Relaxed structures: P63/mmc Be(10-10) on I4/mmm Ca4As2O(001)

10 cells of Be(10-10) on 4 of Ca4As2O(001), with [1-210] along [010]; the film is strained by +1.4% and +0.2% in the plane and +0.0% along its normal. The learned potential PET-MAD placed the film on the substrate, for up to three pairs of terminations. DFT then relaxed up to 6 Å on each side of the interface, with the rest of the substrate held and the rest of the film rigid, and the same atoms of each slab alone.

The interface (As24Be120Ca48O12), relaxed in r2SCAN+rVV10:
204
Lattice="4.5304 0 0 0 18.1214 0 0 0 46.08" pbc="T T F"
Ca 0.002 0.004 6.588
Ca 0.002 4.535 6.588
Ca 0.002 9.065 6.588
Ca 0.002 13.595 6.588
As 2.263 2.263 6.994
As 2.263 6.793 6.994
As 2.263 11.324 6.994
As 2.263 15.854 6.994
Ca 2.263 0 9.106
O 4.53 -0.001 9.059
Ca 4.527 2.265 9.109
Ca 2.263 4.531 9.106
O 4.53 4.529 9.059
Ca 4.527 6.795 9.109
Ca 2.263 9.061 9.106
O 4.53 9.06 9.059
Ca 4.527 11.326 9.109
Ca 2.263 13.591 9.106
O 4.53 13.59 9.059
Ca 4.527 15.856 9.109
As 2.265 2.265 11.207
As 2.265 6.795 11.207
As 2.265 11.326 11.207
As 2.265 15.856 11.207
Ca 0 0 11.736
Ca 0 4.53 11.736
Ca 0 9.061 11.736
Ca 0 13.591 11.736
Ca 2.265 2.265 14.151
Ca 2.265 6.795 14.151
Ca 2.265 11.326 14.151
Ca 2.265 15.856 14.151
As 0 0 14.681
As 0 4.53 14.681
As 0 9.061 14.681
As 0 13.591 14.681
Ca 2.265 0 16.783
Ca 0 2.265 16.783
O 2.265 2.265 16.783
Ca 2.265 4.53 16.783
Ca 0 6.795 16.783
O 2.265 6.795 16.783
Ca 2.265 9.061 16.783
Ca 0 11.326 16.783
O 2.265 11.326 16.783
Ca 2.265 13.591 16.783
Ca 0 15.856 16.783
O 2.265 15.856 16.783
As 0 0 18.886
As 0 4.53 18.886
As 0 9.061 18.886
As 0 13.591 18.886
Ca 2.265 2.265 19.415
Ca 2.265 6.795 19.415
Ca 2.265 11.326 19.415
Ca 2.265 15.856 19.415
Ca 0 0 21.83
Ca 0 4.53 21.83
Ca 0 9.061 21.83
Ca 0 13.591 21.83
As 2.265 2.265 22.36
As 2.265 6.795 22.36
As 2.265 11.326 22.36
As 2.265 15.856 22.36
O 4.525 4.575 24.327
Ca 4.527 6.822 24.347
O 4.528 9.06 24.258
Ca 4.527 11.297 24.347
O 4.525 13.544 24.328
Ca 2.26 4.563 24.414
Ca 2.263 9.06 24.373
Ca 2.26 13.557 24.414
Ca 4.522 2.315 24.541
Ca 4.522 15.805 24.547
Ca 2.255 18.119 24.527
O 4.52 0 24.66
As 2.261 6.909 26.474
As 2.261 11.206 26.476
As 2.253 2.509 26.618
As 2.253 15.608 26.62
Ca 4.523 4.803 27.027
Ca 4.53 9.057 26.995
Ca 4.523 13.313 27.027
Ca 4.507 0.009 27.137
Be 2.183 7.176 28.873
Be 2.183 10.93 28.874
Be 2.189 3.447 28.995
Be 2.189 14.659 28.997
Be 4.447 7.172 29.308
Be 4.447 10.933 29.309
Be 4.449 3.499 29.471
Be 4.448 14.604 29.475
Be 2.184 18.112 29.544
Be 4.448 18.111 29.746
Be 1.062 5.344 29.797
Be 3.303 5.343 29.792
Be 1.055 9.053 29.765
Be 3.307 9.053 29.761
Be 1.062 12.761 29.797
Be 3.302 12.762 29.793
Be 1.061 1.743 29.937
Be 3.306 1.741 29.937
Be 1.061 16.36 29.939
Be 3.306 16.361 29.94
Be 1.069 7.219 31.129
Be 3.287 7.218 31.117
Be 1.069 10.885 31.13
Be 3.287 10.886 31.118
Be 1.083 3.578 31.23
Be 3.277 3.578 31.223
Be 1.083 14.526 31.233
Be 3.277 14.526 31.226
Be 1.069 18.112 31.445
Be 3.293 18.112 31.445
Be 4.445 5.399 31.735
Be 4.444 9.052 31.726
Be 4.445 12.705 31.736
Be 4.447 1.797 31.818
Be 2.181 5.406 31.796
Be 2.181 9.052 31.77
Be 2.181 12.697 31.797
Be 4.447 16.306 31.82
Be 2.182 1.79 31.867
Be 2.182 16.313 31.869
Be 2.181 3.613 33.142
Be 2.18 7.235 33.084
Be 4.445 7.236 33.12
Be 2.18 10.869 33.084
Be 4.445 10.867 33.12
Be 2.181 14.49 33.144
Be 4.445 3.612 33.169
Be 4.445 14.491 33.17
Be 2.181 18.112 33.244
Be 4.446 18.112 33.248
Be 1.049 1.803 33.76
Be 3.314 1.803 33.76
Be 1.049 5.427 33.76
Be 3.314 5.427 33.76
Be 1.049 9.052 33.76
Be 3.314 9.052 33.76
Be 1.049 12.676 33.76
Be 3.314 12.676 33.76
Be 1.049 16.3 33.76
Be 3.314 16.3 33.76
Be 1.049 3.615 35.065
Be 3.314 3.615 35.065
Be 1.049 7.24 35.065
Be 3.314 7.24 35.065
Be 1.049 10.864 35.065
Be 3.314 10.864 35.065
Be 1.049 14.488 35.065
Be 3.314 14.488 35.065
Be 1.049 18.112 35.065
Be 3.314 18.112 35.065
Be 2.182 1.803 35.678
Be 4.447 1.803 35.678
Be 2.182 5.428 35.678
Be 4.447 5.428 35.678
Be 2.182 9.052 35.678
Be 4.447 9.052 35.678
Be 2.182 12.676 35.678
Be 4.447 12.676 35.678
Be 2.182 16.3 35.678
Be 4.447 16.3 35.678
Be 2.182 3.615 37.014
Be 4.447 3.615 37.014
Be 2.182 7.239 37.014
Be 4.447 7.239 37.014
Be 2.182 10.864 37.014
Be 4.447 10.864 37.014
Be 2.182 14.488 37.014
Be 4.447 14.488 37.014
Be 2.182 18.112 37.014
Be 4.447 18.112 37.014
Be 1.048 1.803 37.604
Be 3.313 1.803 37.604
Be 1.048 5.427 37.604
Be 3.313 5.427 37.604
Be 1.048 9.051 37.604
Be 3.313 9.051 37.604
Be 1.048 12.676 37.604
Be 3.313 12.676 37.604
Be 1.048 16.3 37.604
Be 3.313 16.3 37.604
Be 1.05 3.618 38.971
Be 3.315 3.618 38.971
Be 1.05 7.242 38.971
Be 3.315 7.242 38.971
Be 1.05 10.867 38.971
Be 3.315 10.867 38.971
Be 1.05 14.491 38.971
Be 3.315 14.491 38.971
Be 1.05 18.115 38.971
Be 3.315 18.115 38.971
Be 2.184 1.806 39.501
Be 4.449 1.806 39.501
Be 2.184 5.431 39.501
Be 4.449 5.431 39.501
Be 2.184 9.055 39.501
Be 4.449 9.055 39.501
Be 2.184 12.679 39.501
Be 4.449 12.679 39.501
Be 2.184 16.303 39.501
Be 4.449 16.303 39.501

The strained slab of P63/mmc Be(10-10) alone (Be120), relaxed in r2SCAN+rVV10:
120
Lattice="4.5304 0 0 0 18.1214 0 0 0 24" pbc="T T F"
Be 2.175 3.612 6.955
Be 4.44 3.612 6.955
Be 2.176 7.237 6.955
Be 4.441 7.237 6.955
Be 2.173 10.861 6.955
Be 4.439 10.861 6.955
Be 2.174 14.485 6.955
Be 4.439 14.485 6.955
Be 2.174 18.11 6.955
Be 4.44 18.11 6.955
Be 1.042 1.8 7.432
Be 3.307 1.8 7.432
Be 1.043 5.424 7.432
Be 3.308 5.424 7.432
Be 1.042 9.049 7.432
Be 3.307 9.049 7.432
Be 1.041 12.673 7.432
Be 3.307 12.673 7.432
Be 1.042 16.297 7.432
Be 3.307 16.297 7.432
Be 1.042 3.612 8.848
Be 3.307 3.612 8.848
Be 1.042 7.237 8.848
Be 3.308 7.237 8.848
Be 1.041 10.861 8.848
Be 3.307 10.861 8.848
Be 1.042 14.485 8.848
Be 3.307 14.485 8.848
Be 1.042 18.109 8.848
Be 3.307 18.109 8.848
Be 2.174 1.8 9.386
Be 4.439 1.8 9.386
Be 2.174 5.424 9.386
Be 4.439 5.424 9.386
Be 2.174 9.049 9.386
Be 4.439 9.049 9.386
Be 2.174 12.673 9.386
Be 4.439 12.673 9.386
Be 2.174 16.297 9.386
Be 4.439 16.297 9.386
Be 2.174 3.612 10.753
Be 4.439 3.612 10.753
Be 2.174 7.237 10.753
Be 4.439 7.237 10.753
Be 2.174 10.861 10.753
Be 4.439 10.861 10.753
Be 2.174 14.485 10.753
Be 4.439 14.485 10.753
Be 2.174 18.11 10.753
Be 4.439 18.11 10.753
Be 1.041 1.8 11.348
Be 3.306 1.8 11.348
Be 1.041 5.425 11.348
Be 3.306 5.425 11.348
Be 1.041 9.049 11.348
Be 3.306 9.049 11.348
Be 1.041 12.673 11.348
Be 3.306 12.673 11.348
Be 1.041 16.297 11.348
Be 3.306 16.297 11.348
Be 1.041 3.612 12.653
Be 3.306 3.612 12.653
Be 1.041 7.237 12.653
Be 3.306 7.237 12.653
Be 1.041 10.861 12.653
Be 3.306 10.861 12.653
Be 1.041 14.485 12.653
Be 3.306 14.485 12.653
Be 1.041 18.11 12.653
Be 3.306 18.11 12.653
Be 2.174 1.8 13.266
Be 4.439 1.8 13.266
Be 2.174 5.425 13.266
Be 4.439 5.425 13.266
Be 2.174 9.049 13.266
Be 4.439 9.049 13.266
Be 2.174 12.673 13.266
Be 4.439 12.673 13.266
Be 2.174 16.298 13.266
Be 4.439 16.298 13.266
Be 2.174 3.612 14.602
Be 4.439 3.612 14.602
Be 2.174 7.237 14.602
Be 4.439 7.237 14.602
Be 2.174 10.861 14.602
Be 4.439 10.861 14.602
Be 2.174 14.485 14.602
Be 4.439 14.485 14.602
Be 2.174 18.11 14.602
Be 4.439 18.11 14.602
Be 1.04 1.8 15.192
Be 3.305 1.8 15.192
Be 1.04 5.424 15.192
Be 3.305 5.424 15.192
Be 1.04 9.049 15.192
Be 3.305 9.049 15.192
Be 1.04 12.673 15.192
Be 3.305 12.673 15.192
Be 1.04 16.297 15.192
Be 3.305 16.297 15.192
Be 1.042 3.615 16.559
Be 3.307 3.615 16.559
Be 1.042 7.239 16.559
Be 3.307 7.239 16.559
Be 1.042 10.864 16.559
Be 3.307 10.864 16.559
Be 1.042 14.488 16.559
Be 3.307 14.488 16.559
Be 1.042 18.112 16.559
Be 3.307 18.112 16.559
Be 2.176 1.803 17.089
Be 4.441 1.803 17.089
Be 2.176 5.428 17.089
Be 4.441 5.428 17.089
Be 2.176 9.052 17.089
Be 4.441 9.052 17.089
Be 2.176 12.676 17.089
Be 4.441 12.676 17.089
Be 2.176 16.3 17.089
Be 4.441 16.3 17.089
